Relaxed structures from a DFT study of the aqueous oxidation of the Ge-Ge bond of GeH2(OH)-GeH3 (a cluster model of germanium) by H2O2; 3 further explicit waters

They can include metastable forms and fragments. Learned potentials proposed many of the starting structures.

The reactants' complex (2 Ge, 14 H and 6 O atoms, singlet), relaxed in B3LYP-D4 in a continuum of water:
22
pbc="F F F"
O -0.197 -0.211 0.835
Ge 0.215 0.929 2.225
Ge 1.94 2.435 1.395
O -0.848 0.993 -1.52
O -0.161 0.068 -2.389
O -1.969 -1.888 -2.326
O -2.15 -2.038 0.394
O 1.895 -0.925 -0.787
H 0.621 -0.576 0.414
H -1.142 1.587 2.526
H 0.662 0.04 3.404
H 2.457 3.344 2.527
H 3.112 1.602 0.841
H 1.367 3.308 0.263
H -0.651 0.626 -0.614
H -0.812 -0.695 -2.449
H -1.651 -2.745 -2.648
H -2.079 -2.002 -1.346
H -1.473 -1.359 0.647
H -2.992 -1.695 0.73
H 2.565 -0.238 -0.65
H 1.291 -0.558 -1.473

The products' complex (2 Ge, 14 H and 6 O atoms, singlet), relaxed in B3LYP-D4 in a continuum of water:
22
pbc="F F F"
O -1.883 0.272 0.579
Ge -0.956 -0.227 2.051
Ge 2.085 0.825 1.579
O 0.821 -1.776 -0.893
O 0.76 -0.428 1.537
O -0.459 2.057 -0.928
O 1.086 0.457 -2.523
O -1.89 -1.855 -1.142
H -1.99 -0.496 -0.041
H -1.071 0.946 3.025
H -1.428 -1.61 2.503
H 3.133 0.297 2.572
H 1.455 2.147 2.045
H 2.633 0.902 0.148
H 0.972 -1.024 -1.514
H -1.021 1.446 -0.387
H 0.849 -1.354 -0.003
H -1.083 2.629 -1.399
H 0.504 1.069 -2.004
H 0.63 0.335 -3.369
H -2.244 -2.67 -0.755
H -0.902 -1.942 -1.079

An intermediate (2 Ge, 14 H and 6 O atoms, singlet), relaxed in B3LYP-D4 in a continuum of water:
22
pbc="F F F"
O -2.44 0.108 -0.876
Ge -0.97 -1.103 -0.272
Ge -0.574 0.088 1.829
O 0.941 -2.742 1.348
O 0.805 -2.226 -0.004
O 2.479 -0.269 -0.363
O 1.334 1.945 -0.544
O -0.987 2.185 -1.403
H -3.091 0.274 -0.177
H -1.829 -2.382 -0.177
H -0.27 -0.82 -1.616
H 0.919 0.217 2.192
H -1.162 1.516 1.751
H -1.28 -0.621 3.009
H 0.462 -3.588 1.303
H 1.866 -1.066 -0.198
H 2.966 -0.471 -1.176
H 1.762 0.974 -0.492
H 0.33 1.981 -0.917
H 1.328 2.312 0.358
H -1.613 1.401 -1.207
H -0.977 2.288 -2.367
